Relaxed structures from a DFT study of MeCp adsorbed on Ir(111) precovered with 5.6 CO per nm²

They can include metastable forms and reference structures, such as a clean host or a free molecule. Learned potentials proposed many of the starting structures, and made any amorphous part.

A slab (C9Ir150O9), relaxed in rev-vdW-DF2 with the first 100 atoms held:
168
Lattice="13.643 0 0 -6.8215 11.8152 0 0 0 27.5" pbc="T T F"
Ir 1.364 0.788 6
Ir 4.093 0.788 6
Ir 6.821 0.788 6
Ir 9.55 0.788 6
Ir 12.279 0.788 6
Ir 0 3.151 6
Ir 2.729 3.151 6
Ir 5.457 3.151 6
Ir 8.186 3.151 6
Ir 10.914 3.151 6
Ir -1.364 5.514 6
Ir 1.364 5.514 6
Ir 4.093 5.514 6
Ir 6.822 5.514 6
Ir 9.55 5.514 6
Ir -2.729 7.877 6
Ir 0 7.877 6
Ir 2.729 7.877 6
Ir 5.457 7.877 6
Ir 8.186 7.877 6
Ir -4.093 10.24 6
Ir -1.364 10.24 6
Ir 1.364 10.24 6
Ir 4.093 10.24 6
Ir 6.822 10.24 6
Ir 0 0 8.228
Ir 2.729 0 8.228
Ir 5.457 0 8.228
Ir 8.186 0 8.228
Ir 10.914 0 8.228
Ir -1.364 2.363 8.228
Ir 1.364 2.363 8.228
Ir 4.093 2.363 8.228
Ir 6.822 2.363 8.228
Ir 9.55 2.363 8.228
Ir -2.729 4.726 8.228
Ir 0 4.726 8.228
Ir 2.729 4.726 8.228
Ir 5.457 4.726 8.228
Ir 8.186 4.726 8.228
Ir -4.093 7.089 8.228
Ir -1.364 7.089 8.228
Ir 1.364 7.089 8.228
Ir 4.093 7.089 8.228
Ir 6.821 7.089 8.228
Ir -5.457 9.452 8.228
Ir -2.729 9.452 8.228
Ir 0 9.452 8.228
Ir 2.729 9.452 8.228
Ir 5.457 9.452 8.228
Ir 0 1.575 10.456
Ir 2.729 1.575 10.456
Ir 5.457 1.575 10.456
Ir 8.186 1.575 10.456
Ir 10.914 1.575 10.456
Ir -1.364 3.938 10.456
Ir 1.364 3.938 10.456
Ir 4.093 3.938 10.456
Ir 6.822 3.938 10.456
Ir 9.55 3.938 10.456
Ir -2.729 6.301 10.456
Ir 0 6.301 10.456
Ir 2.729 6.301 10.456
Ir 5.457 6.301 10.456
Ir 8.186 6.301 10.456
Ir -4.093 8.665 10.456
Ir -1.364 8.665 10.456
Ir 1.364 8.665 10.456
Ir 4.093 8.665 10.456
Ir 6.821 8.665 10.456
Ir -5.457 11.027 10.456
Ir -2.729 11.027 10.456
Ir 0 11.027 10.456
Ir 2.729 11.027 10.456
Ir 5.457 11.027 10.456
Ir 1.364 0.788 12.684
Ir 4.093 0.788 12.684
Ir 6.821 0.788 12.684
Ir 9.55 0.788 12.684
Ir 12.279 0.788 12.684
Ir 0 3.151 12.684
Ir 2.729 3.151 12.684
Ir 5.457 3.151 12.684
Ir 8.186 3.151 12.684
Ir 10.914 3.151 12.684
Ir -1.364 5.514 12.684
Ir 1.364 5.514 12.684
Ir 4.093 5.514 12.684
Ir 6.822 5.514 12.684
Ir 9.55 5.514 12.684
Ir -2.729 7.877 12.684
Ir 0 7.877 12.684
Ir 2.729 7.877 12.684
Ir 5.457 7.877 12.684
Ir 8.186 7.877 12.684
Ir -4.093 10.24 12.684
Ir -1.364 10.24 12.684
Ir 1.364 10.24 12.684
Ir 4.093 10.24 12.684
Ir 6.822 10.24 12.684
Ir 2.722 0.014 14.905
Ir 5.459 0.006 14.887
Ir 8.188 0.006 14.894
Ir -1.366 2.37 14.898
Ir 1.372 2.358 14.901
Ir 4.083 2.358 14.903
Ir 6.837 2.372 14.93
Ir 9.536 2.362 14.904
Ir -2.718 4.729 14.93
Ir -0.017 4.726 14.91
Ir 2.727 4.734 14.897
Ir 5.461 4.721 14.9
Ir 8.18 4.715 14.907
Ir -4.089 7.081 14.897
Ir -1.369 7.073 14.906
Ir 1.374 7.092 14.932
Ir 4.077 7.087 14.908
Ir 6.819 7.094 14.897
Ir -2.731 9.449 14.889
Ir 0.011 9.443 14.899
Ir 2.722 9.44 14.906
Ir 8.164 9.446 14.906
Ir 5.466 9.457 14.93
Ir 4.095 11.81 14.899
Ir 6.809 11.803 14.903
Ir 0.005 1.572 17.049
Ir 10.915 1.579 17.047
Ir 4.088 3.93 17.047
Ir 5.459 6.305 17.048
Ir 8.187 6.299 17.048
Ir 2.729 11.026 17.049
Ir 5.443 1.55 17.062
Ir 1.371 3.935 17.052
Ir 9.546 3.936 17.065
Ir -0.005 6.299 17.069
Ir -4.076 8.692 17.052
Ir -1.383 8.69 17.057
Ir 4.087 8.663 17.067
Ir -5.443 11.027 17.062
Ir -2.722 11.021 17.063
Ir -0.027 11.034 17.052
Ir 2.732 1.57 17.313
Ir 8.193 1.555 17.297
Ir -1.351 3.922 17.299
Ir 6.811 3.962 17.298
Ir -2.738 6.335 17.302
Ir 2.738 6.284 17.298
Ir 6.838 8.649 17.294
Ir 1.349 8.692 17.295
Ir 5.448 11.053 17.298
C 8.296 1.391 19.134
C -1.254 3.754 19.136
C 6.704 4.111 19.136
C 2.834 6.118 19.136
C -2.847 6.47 19.14
C 6.931 8.477 19.131
C 1.252 8.841 19.134
C 5.355 11.204 19.137
C 2.714 1.584 19.157
O 8.361 1.285 20.283
O 2.701 1.597 20.312
O -1.195 3.644 20.285
O 6.632 4.208 20.285
O 2.893 6.009 20.285
O -2.921 6.559 20.29
O 6.988 8.364 20.28
O 1.189 8.939 20.284
O 5.293 11.306 20.286

A slab (C9Ir150O9), relaxed in rev-vdW-DF2 with the first 100 atoms held:
168
Lattice="13.643 0 0 -6.8215 11.8152 0 0 0 27.5" pbc="T T F"
Ir 1.364 0.788 6
Ir 4.093 0.788 6
Ir 6.821 0.788 6
Ir 9.55 0.788 6
Ir 12.279 0.788 6
Ir 0 3.151 6
Ir 2.729 3.151 6
Ir 5.457 3.151 6
Ir 8.186 3.151 6
Ir 10.914 3.151 6
Ir -1.364 5.514 6
Ir 1.364 5.514 6
Ir 4.093 5.514 6
Ir 6.822 5.514 6
Ir 9.55 5.514 6
Ir -2.729 7.877 6
Ir 0 7.877 6
Ir 2.729 7.877 6
Ir 5.457 7.877 6
Ir 8.186 7.877 6
Ir -4.093 10.24 6
Ir -1.364 10.24 6
Ir 1.364 10.24 6
Ir 4.093 10.24 6
Ir 6.822 10.24 6
Ir 0 0 8.228
Ir 2.729 0 8.228
Ir 5.457 0 8.228
Ir 8.186 0 8.228
Ir 10.914 0 8.228
Ir -1.364 2.363 8.228
Ir 1.364 2.363 8.228
Ir 4.093 2.363 8.228
Ir 6.822 2.363 8.228
Ir 9.55 2.363 8.228
Ir -2.729 4.726 8.228
Ir 0 4.726 8.228
Ir 2.729 4.726 8.228
Ir 5.457 4.726 8.228
Ir 8.186 4.726 8.228
Ir -4.093 7.089 8.228
Ir -1.364 7.089 8.228
Ir 1.364 7.089 8.228
Ir 4.093 7.089 8.228
Ir 6.821 7.089 8.228
Ir -5.457 9.452 8.228
Ir -2.729 9.452 8.228
Ir 0 9.452 8.228
Ir 2.729 9.452 8.228
Ir 5.457 9.452 8.228
Ir 0 1.575 10.456
Ir 2.729 1.575 10.456
Ir 5.457 1.575 10.456
Ir 8.186 1.575 10.456
Ir 10.914 1.575 10.456
Ir -1.364 3.938 10.456
Ir 1.364 3.938 10.456
Ir 4.093 3.938 10.456
Ir 6.822 3.938 10.456
Ir 9.55 3.938 10.456
Ir -2.729 6.301 10.456
Ir 0 6.301 10.456
Ir 2.729 6.301 10.456
Ir 5.457 6.301 10.456
Ir 8.186 6.301 10.456
Ir -4.093 8.665 10.456
Ir -1.364 8.665 10.456
Ir 1.364 8.665 10.456
Ir 4.093 8.665 10.456
Ir 6.821 8.665 10.456
Ir -5.457 11.027 10.456
Ir -2.729 11.027 10.456
Ir 0 11.027 10.456
Ir 2.729 11.027 10.456
Ir 5.457 11.027 10.456
Ir 1.364 0.788 12.684
Ir 4.093 0.788 12.684
Ir 6.821 0.788 12.684
Ir 9.55 0.788 12.684
Ir 12.279 0.788 12.684
Ir 0 3.151 12.684
Ir 2.729 3.151 12.684
Ir 5.457 3.151 12.684
Ir 8.186 3.151 12.684
Ir 10.914 3.151 12.684
Ir -1.364 5.514 12.684
Ir 1.364 5.514 12.684
Ir 4.093 5.514 12.684
Ir 6.822 5.514 12.684
Ir 9.55 5.514 12.684
Ir -2.729 7.877 12.684
Ir 0 7.877 12.684
Ir 2.729 7.877 12.684
Ir 5.457 7.877 12.684
Ir 8.186 7.877 12.684
Ir -4.093 10.24 12.684
Ir -1.364 10.24 12.684
Ir 1.364 10.24 12.684
Ir 4.093 10.24 12.684
Ir 6.822 10.24 12.684
Ir 5.459 0.001 14.904
Ir 10.916 0.017 14.904
Ir 1.365 2.378 14.904
Ir 4.111 2.361 14.91
Ir 6.809 2.364 14.92
Ir 9.558 2.359 14.905
Ir 12.269 2.356 14.902
Ir -2.725 4.734 14.898
Ir 0.014 4.728 14.914
Ir 2.725 4.717 14.91
Ir 5.475 4.724 14.934
Ir 8.178 4.724 14.9
Ir -4.076 7.08 14.914
Ir -1.373 7.1 14.935
Ir 1.357 7.103 14.908
Ir 4.097 7.081 14.897
Ir 6.812 7.073 14.908
Ir -2.721 9.447 14.897
Ir 0.007 9.44 14.921
Ir 2.721 9.445 14.898
Ir -5.452 9.463 14.907
Ir 5.459 9.45 14.885
Ir -6.807 11.81 14.904
Ir -4.101 11.81 14.901
Ir 1.361 11.814 14.887
Ir 9.56 3.93 17.049
Ir 4.112 8.692 17.05
Ir -2.747 11.026 17.05
Ir 8.196 1.547 17.059
Ir -0.002 1.574 17.053
Ir 2.721 1.577 17.053
Ir -1.362 3.929 17.052
Ir 4.076 3.935 17.064
Ir 0.015 6.288 17.065
Ir 2.724 6.293 17.054
Ir 8.188 6.321 17.058
Ir -4.112 8.665 17.057
Ir 6.814 8.677 17.061
Ir 0.024 11.048 17.06
Ir 2.732 11.032 17.063
Ir 5.453 11.011 17.058
Ir 5.441 1.549 17.303
Ir 10.913 1.572 17.312
Ir 1.361 3.938 17.321
Ir 6.848 3.945 17.285
Ir -2.75 6.28 17.299
Ir 5.442 6.333 17.3
Ir -1.384 8.688 17.284
Ir 1.395 8.664 17.295
Ir -5.468 11.03 17.314
C 5.321 1.391 19.138
C 7.101 3.929 19.116
C -2.806 6.088 19.136
C 5.312 6.47 19.137
C 1.596 8.635 19.131
C -1.486 8.905 19.117
C 10.933 1.577 19.156
C 1.364 3.925 19.165
C -5.452 11.042 19.158
O 5.24 1.282 20.286
O 10.945 1.582 20.312
O 1.364 3.917 20.32
O 7.262 3.921 20.261
O -2.844 5.961 20.284
O 5.223 6.558 20.286
O 1.729 8.615 20.279
O -1.554 9.044 20.262
O -5.444 11.052 20.314

A slab (C9Ir150O9), relaxed in rev-vdW-DF2 with the first 100 atoms held:
168
Lattice="13.643 0 0 -6.8215 11.8152 0 0 0 27.5" pbc="T T F"
Ir 1.364 0.788 6
Ir 4.093 0.788 6
Ir 6.821 0.788 6
Ir 9.55 0.788 6
Ir 12.279 0.788 6
Ir 0 3.151 6
Ir 2.729 3.151 6
Ir 5.457 3.151 6
Ir 8.186 3.151 6
Ir 10.914 3.151 6
Ir -1.364 5.514 6
Ir 1.364 5.514 6
Ir 4.093 5.514 6
Ir 6.822 5.514 6
Ir 9.55 5.514 6
Ir -2.729 7.877 6
Ir 0 7.877 6
Ir 2.729 7.877 6
Ir 5.457 7.877 6
Ir 8.186 7.877 6
Ir -4.093 10.24 6
Ir -1.364 10.24 6
Ir 1.364 10.24 6
Ir 4.093 10.24 6
Ir 6.822 10.24 6
Ir 0 0 8.228
Ir 2.729 0 8.228
Ir 5.457 0 8.228
Ir 8.186 0 8.228
Ir 10.914 0 8.228
Ir -1.364 2.363 8.228
Ir 1.364 2.363 8.228
Ir 4.093 2.363 8.228
Ir 6.822 2.363 8.228
Ir 9.55 2.363 8.228
Ir -2.729 4.726 8.228
Ir 0 4.726 8.228
Ir 2.729 4.726 8.228
Ir 5.457 4.726 8.228
Ir 8.186 4.726 8.228
Ir -4.093 7.089 8.228
Ir -1.364 7.089 8.228
Ir 1.364 7.089 8.228
Ir 4.093 7.089 8.228
Ir 6.821 7.089 8.228
Ir -5.457 9.452 8.228
Ir -2.729 9.452 8.228
Ir 0 9.452 8.228
Ir 2.729 9.452 8.228
Ir 5.457 9.452 8.228
Ir 0 1.575 10.456
Ir 2.729 1.575 10.456
Ir 5.457 1.575 10.456
Ir 8.186 1.575 10.456
Ir 10.914 1.575 10.456
Ir -1.364 3.938 10.456
Ir 1.364 3.938 10.456
Ir 4.093 3.938 10.456
Ir 6.822 3.938 10.456
Ir 9.55 3.938 10.456
Ir -2.729 6.301 10.456
Ir 0 6.301 10.456
Ir 2.729 6.301 10.456
Ir 5.457 6.301 10.456
Ir 8.186 6.301 10.456
Ir -4.093 8.665 10.456
Ir -1.364 8.665 10.456
Ir 1.364 8.665 10.456
Ir 4.093 8.665 10.456
Ir 6.821 8.665 10.456
Ir -5.457 11.027 10.456
Ir -2.729 11.027 10.456
Ir 0 11.027 10.456
Ir 2.729 11.027 10.456
Ir 5.457 11.027 10.456
Ir 1.364 0.788 12.684
Ir 4.093 0.788 12.684
Ir 6.821 0.788 12.684
Ir 9.55 0.788 12.684
Ir 12.279 0.788 12.684
Ir 0 3.151 12.684
Ir 2.729 3.151 12.684
Ir 5.457 3.151 12.684
Ir 8.186 3.151 12.684
Ir 10.914 3.151 12.684
Ir -1.364 5.514 12.684
Ir 1.364 5.514 12.684
Ir 4.093 5.514 12.684
Ir 6.822 5.514 12.684
Ir 9.55 5.514 12.684
Ir -2.729 7.877 12.684
Ir 0 7.877 12.684
Ir 2.729 7.877 12.684
Ir 5.457 7.877 12.684
Ir 8.186 7.877 12.684
Ir -4.093 10.24 12.684
Ir -1.364 10.24 12.684
Ir 1.364 10.24 12.684
Ir 4.093 10.24 12.684
Ir 6.822 10.24 12.684
Ir 8.187 0.013 14.903
Ir -1.366 2.374 14.897
Ir 1.368 2.36 14.885
Ir 4.091 2.374 14.906
Ir 6.834 2.358 14.902
Ir 9.542 2.367 14.906
Ir -2.722 4.739 14.933
Ir -0.017 4.723 14.909
Ir 2.741 4.723 14.912
Ir 5.447 4.72 14.901
Ir 8.196 4.742 14.911
Ir -1.368 7.083 14.897
Ir 1.364 7.102 14.911
Ir 4.09 7.104 14.9
Ir 6.829 7.086 14.904
Ir 9.544 7.084 14.921
Ir 2.729 9.434 14.929
Ir 5.455 9.448 14.893
Ir -5.45 9.463 14.904
Ir -2.734 9.464 14.907
Ir 0.006 9.451 14.9
Ir -6.813 11.812 14.897
Ir -4.089 11.799 14.93
Ir -1.372 11.813 14.898
Ir 4.09 11.813 14.892
Ir 5.447 6.296 17.049
Ir -1.362 8.671 17.047
Ir 6.821 8.666 17.049
Ir 0.003 11.037 17.047
Ir 0.004 1.577 17.054
Ir 2.716 1.595 17.065
Ir 5.462 1.577 17.051
Ir 10.916 1.554 17.059
Ir 1.369 3.926 17.061
Ir 6.82 3.931 17.052
Ir 9.539 3.927 17.067
Ir 0.018 6.296 17.059
Ir 2.722 6.291 17.061
Ir -4.099 8.674 17.061
Ir 5.442 11.043 17.052
Ir 2.743 11.05 17.061
Ir 8.189 1.575 17.317
Ir -1.348 3.907 17.301
Ir 4.084 3.937 17.313
Ir -2.712 6.325 17.28
Ir 8.152 6.296 17.299
Ir 1.341 8.66 17.296
Ir 4.113 8.667 17.297
Ir -5.489 11.029 17.295
Ir -2.706 11.03 17.3
C -1.291 3.73 19.138
C 7.964 6.29 19.136
C -2.601 6.529 19.115
C 1.167 8.681 19.135
C 4.298 8.655 19.135
C -5.655 11.027 19.135
C -2.525 11.035 19.138
C 8.18 1.583 19.161
C 4.115 3.937 19.157
O 8.172 1.589 20.317
O -1.258 3.615 20.287
O 4.135 3.938 20.313
O 7.837 6.285 20.285
O -2.529 6.66 20.261
O 4.412 8.65 20.285
O 1.057 8.697 20.285
O -5.76 11.025 20.286
O -2.413 11.042 20.289

A slab (C9Ir150O9), relaxed in rev-vdW-DF2 with the first 100 atoms held:
168
Lattice="13.643 0 0 -6.8215 11.8152 0 0 0 27.5" pbc="T T F"
Ir 1.364 0.788 6
Ir 4.093 0.788 6
Ir 6.821 0.788 6
Ir 9.55 0.788 6
Ir 12.279 0.788 6
Ir 0 3.151 6
Ir 2.729 3.151 6
Ir 5.457 3.151 6
Ir 8.186 3.151 6
Ir 10.914 3.151 6
Ir -1.364 5.514 6
Ir 1.364 5.514 6
Ir 4.093 5.514 6
Ir 6.822 5.514 6
Ir 9.55 5.514 6
Ir -2.729 7.877 6
Ir 0 7.877 6
Ir 2.729 7.877 6
Ir 5.457 7.877 6
Ir 8.186 7.877 6
Ir -4.093 10.24 6
Ir -1.364 10.24 6
Ir 1.364 10.24 6
Ir 4.093 10.24 6
Ir 6.822 10.24 6
Ir 0 0 8.228
Ir 2.729 0 8.228
Ir 5.457 0 8.228
Ir 8.186 0 8.228
Ir 10.914 0 8.228
Ir -1.364 2.363 8.228
Ir 1.364 2.363 8.228
Ir 4.093 2.363 8.228
Ir 6.822 2.363 8.228
Ir 9.55 2.363 8.228
Ir -2.729 4.726 8.228
Ir 0 4.726 8.228
Ir 2.729 4.726 8.228
Ir 5.457 4.726 8.228
Ir 8.186 4.726 8.228
Ir -4.093 7.089 8.228
Ir -1.364 7.089 8.228
Ir 1.364 7.089 8.228
Ir 4.093 7.089 8.228
Ir 6.821 7.089 8.228
Ir -5.457 9.452 8.228
Ir -2.729 9.452 8.228
Ir 0 9.452 8.228
Ir 2.729 9.452 8.228
Ir 5.457 9.452 8.228
Ir 0 1.575 10.456
Ir 2.729 1.575 10.456
Ir 5.457 1.575 10.456
Ir 8.186 1.575 10.456
Ir 10.914 1.575 10.456
Ir -1.364 3.938 10.456
Ir 1.364 3.938 10.456
Ir 4.093 3.938 10.456
Ir 6.822 3.938 10.456
Ir 9.55 3.938 10.456
Ir -2.729 6.301 10.456
Ir 0 6.301 10.456
Ir 2.729 6.301 10.456
Ir 5.457 6.301 10.456
Ir 8.186 6.301 10.456
Ir -4.093 8.665 10.456
Ir -1.364 8.665 10.456
Ir 1.364 8.665 10.456
Ir 4.093 8.665 10.456
Ir 6.821 8.665 10.456
Ir -5.457 11.027 10.456
Ir -2.729 11.027 10.456
Ir 0 11.027 10.456
Ir 2.729 11.027 10.456
Ir 5.457 11.027 10.456
Ir 1.364 0.788 12.684
Ir 4.093 0.788 12.684
Ir 6.821 0.788 12.684
Ir 9.55 0.788 12.684
Ir 12.279 0.788 12.684
Ir 0 3.151 12.684
Ir 2.729 3.151 12.684
Ir 5.457 3.151 12.684
Ir 8.186 3.151 12.684
Ir 10.914 3.151 12.684
Ir -1.364 5.514 12.684
Ir 1.364 5.514 12.684
Ir 4.093 5.514 12.684
Ir 6.822 5.514 12.684
Ir 9.55 5.514 12.684
Ir -2.729 7.877 12.684
Ir 0 7.877 12.684
Ir 2.729 7.877 12.684
Ir 5.457 7.877 12.684
Ir 8.186 7.877 12.684
Ir -4.093 10.24 12.684
Ir -1.364 10.24 12.684
Ir 1.364 10.24 12.684
Ir 4.093 10.24 12.684
Ir 6.822 10.24 12.684
Ir 2.736 0.004 14.932
Ir 10.925 0.006 14.924
Ir 4.078 2.35 14.903
Ir 12.266 2.349 14.906
Ir 1.366 2.352 14.904
Ir 6.815 2.376 14.907
Ir 9.555 2.361 14.894
Ir -2.728 4.737 14.9
Ir 0.002 4.728 14.89
Ir 2.732 4.733 14.894
Ir 5.466 4.719 14.905
Ir 8.171 4.717 14.899
Ir -4.083 7.084 14.9
Ir -1.372 7.085 14.902
Ir 1.382 7.098 14.928
Ir 4.078 7.09 14.906
Ir 6.82 7.099 14.896
Ir 0.006 9.445 14.898
Ir 2.728 9.443 14.91
Ir -2.73 9.458 14.898
Ir 5.467 9.451 14.93
Ir 8.17 9.453 14.911
Ir -1.384 11.809 14.906
Ir 1.37 11.811 14.891
Ir 6.812 11.804 14.909
Ir 9.54 3.95 17.044
Ir 8.19 6.288 17.043
Ir -4.081 8.661 17.049
Ir -1.367 8.656 17.047
Ir 0 1.595 17.063
Ir 5.471 1.576 17.062
Ir 8.172 1.561 17.054
Ir 1.343 3.943 17.052
Ir 4.098 3.934 17.051
Ir -1.344 3.954 17.057
Ir -0.012 6.281 17.06
Ir 5.461 6.295 17.05
Ir 4.09 8.656 17.067
Ir -5.458 11.025 17.07
Ir 0.015 11.05 17.054
Ir 2.702 11.039 17.062
Ir 2.715 1.603 17.296
Ir 10.896 1.619 17.298
Ir 6.821 3.936 17.311
Ir -2.725 6.299 17.316
Ir 2.739 6.281 17.298
Ir 6.839 8.636 17.298
Ir 1.353 8.693 17.302
Ir -2.713 11.008 17.295
Ir 5.461 11.035 17.278
C 2.631 1.751 19.136
C 10.754 1.859 19.125
C 2.848 6.118 19.135
C 6.983 8.392 19.125
C 1.237 8.821 19.141
C -2.62 10.844 19.133
C 5.431 11.02 19.125
C 6.822 3.938 19.157
C -2.741 6.302 19.161
O 2.576 1.849 20.286
O 10.654 2.029 20.263
O 6.822 3.942 20.312
O 2.916 6.012 20.284
O -2.753 6.306 20.316
O 7.08 8.222 20.264
O 1.157 8.903 20.291
O -2.563 10.736 20.282
O 5.408 11.009 20.281

A slab (C15H7Ir150O9), relaxed in rev-vdW-DF2 with the first 100 atoms held:
181
Lattice="13.643 0 0 -6.8215 11.8152 0 0 0 27.5" pbc="T T F"
Ir 1.364 0.788 6
Ir 4.093 0.788 6
Ir 6.821 0.788 6
Ir 9.55 0.788 6
Ir 12.279 0.788 6
Ir 0 3.151 6
Ir 2.729 3.151 6
Ir 5.457 3.151 6
Ir 8.186 3.151 6
Ir 10.914 3.151 6
Ir -1.364 5.514 6
Ir 1.364 5.514 6
Ir 4.093 5.514 6
Ir 6.822 5.514 6
Ir 9.55 5.514 6
Ir -2.729 7.877 6
Ir 0 7.877 6
Ir 2.729 7.877 6
Ir 5.457 7.877 6
Ir 8.186 7.877 6
Ir -4.093 10.24 6
Ir -1.364 10.24 6
Ir 1.364 10.24 6
Ir 4.093 10.24 6
Ir 6.822 10.24 6
Ir 0 0 8.228
Ir 2.729 0 8.228
Ir 5.457 0 8.228
Ir 8.186 0 8.228
Ir 10.914 0 8.228
Ir -1.364 2.363 8.228
Ir 1.364 2.363 8.228
Ir 4.093 2.363 8.228
Ir 6.822 2.363 8.228
Ir 9.55 2.363 8.228
Ir -2.729 4.726 8.228
Ir 0 4.726 8.228
Ir 2.729 4.726 8.228
Ir 5.457 4.726 8.228
Ir 8.186 4.726 8.228
Ir -4.093 7.089 8.228
Ir -1.364 7.089 8.228
Ir 1.364 7.089 8.228
Ir 4.093 7.089 8.228
Ir 6.821 7.089 8.228
Ir -5.457 9.452 8.228
Ir -2.729 9.452 8.228
Ir 0 9.452 8.228
Ir 2.729 9.452 8.228
Ir 5.457 9.452 8.228
Ir 0 1.575 10.456
Ir 2.729 1.575 10.456
Ir 5.457 1.575 10.456
Ir 8.186 1.575 10.456
Ir 10.914 1.575 10.456
Ir -1.364 3.938 10.456
Ir 1.364 3.938 10.456
Ir 4.093 3.938 10.456
Ir 6.822 3.938 10.456
Ir 9.55 3.938 10.456
Ir -2.729 6.301 10.456
Ir 0 6.301 10.456
Ir 2.729 6.301 10.456
Ir 5.457 6.301 10.456
Ir 8.186 6.301 10.456
Ir -4.093 8.665 10.456
Ir -1.364 8.665 10.456
Ir 1.364 8.665 10.456
Ir 4.093 8.665 10.456
Ir 6.821 8.665 10.456
Ir -5.457 11.027 10.456
Ir -2.729 11.027 10.456
Ir 0 11.027 10.456
Ir 2.729 11.027 10.456
Ir 5.457 11.027 10.456
Ir 1.364 0.788 12.684
Ir 4.093 0.788 12.684
Ir 6.821 0.788 12.684
Ir 9.55 0.788 12.684
Ir 12.279 0.788 12.684
Ir 0 3.151 12.684
Ir 2.729 3.151 12.684
Ir 5.457 3.151 12.684
Ir 8.186 3.151 12.684
Ir 10.914 3.151 12.684
Ir -1.364 5.514 12.684
Ir 1.364 5.514 12.684
Ir 4.093 5.514 12.684
Ir 6.822 5.514 12.684
Ir 9.55 5.514 12.684
Ir -2.729 7.877 12.684
Ir 0 7.877 12.684
Ir 2.729 7.877 12.684
Ir 5.457 7.877 12.684
Ir 8.186 7.877 12.684
Ir -4.093 10.24 12.684
Ir -1.364 10.24 12.684
Ir 1.364 10.24 12.684
Ir 4.093 10.24 12.684
Ir 6.822 10.24 12.684
Ir 2.727 0.008 14.888
Ir 5.461 0 14.892
Ir 13.63 0.002 14.895
Ir 9.556 2.347 14.899
Ir 1.379 2.372 14.923
Ir 4.076 2.368 14.92
Ir 6.827 2.379 14.915
Ir 12.274 2.352 14.896
Ir -2.731 4.732 14.89
Ir 0.004 4.721 14.889
Ir 2.727 4.708 14.916
Ir 5.459 4.727 14.911
Ir 8.172 4.722 14.895
Ir -4.083 7.095 14.923
Ir -1.38 7.086 14.897
Ir 1.368 7.091 14.888
Ir 4.102 7.093 14.907
Ir 6.812 7.08 14.896
Ir -5.454 9.449 14.889
Ir -2.735 9.44 14.897
Ir 0.016 9.456 14.926
Ir 2.71 9.46 14.923
Ir 5.447 9.466 14.895
Ir 1.361 11.795 14.93
Ir 10.922 0.005 14.955
Ir 5.468 1.567 17.036
Ir -1.362 3.947 17.037
Ir 9.535 3.937 17.04
Ir -0.01 6.296 17.035
Ir 2.724 6.315 17.03
Ir 8.189 6.301 17.035
Ir 6.811 8.662 17.037
Ir -5.45 11.031 17.035
Ir -2.74 11.024 17.035
Ir 0.007 1.581 17.053
Ir 8.178 1.601 17.06
Ir 4.113 3.942 17.135
Ir -1.382 8.651 17.054
Ir 4.112 8.655 17.054
Ir 5.452 6.334 17.247
Ir 2.733 1.552 17.301
Ir 10.923 1.634 17.297
Ir 6.837 3.927 17.298
Ir 1.345 3.963 17.294
Ir -2.725 6.283 17.302
Ir 1.352 8.615 17.298
Ir -4.108 8.683 17.296
Ir -0.048 11.037 17.293
Ir 2.721 11.031 17.264
Ir 5.504 11.011 17.296
C 2.757 1.355 19.128
C 10.966 1.934 19.117
C 1.214 4.12 19.123
C -2.66 6.104 19.133
C 1.363 8.284 19.112
C -4.232 8.821 19.128
C 5.795 10.911 19.116
C -0.331 10.978 19.113
C 2.729 11.04 19.11
C 4.615 4.263 19.203
C 6.008 3.713 19.341
C 6.938 4.813 19.317
C 4.769 5.747 19.263
C 6.166 6.085 19.296
H 3.984 6.39 19.663
H 6.563 7.003 19.731
H 5.588 1.636 19.767
H 7.932 4.757 19.768
H 3.855 3.82 19.857
H 7.288 2.111 20.041
C 6.245 2.45 20.111
O 1.381 8.053 20.248
O 2.782 1.241 20.282
O 10.993 2.132 20.258
O 1.151 4.228 20.276
O -2.639 5.978 20.285
O -4.329 8.902 20.28
O 5.983 10.849 20.257
O -0.515 10.924 20.256
O 2.729 11.051 20.267
H 6.003 2.63 21.174
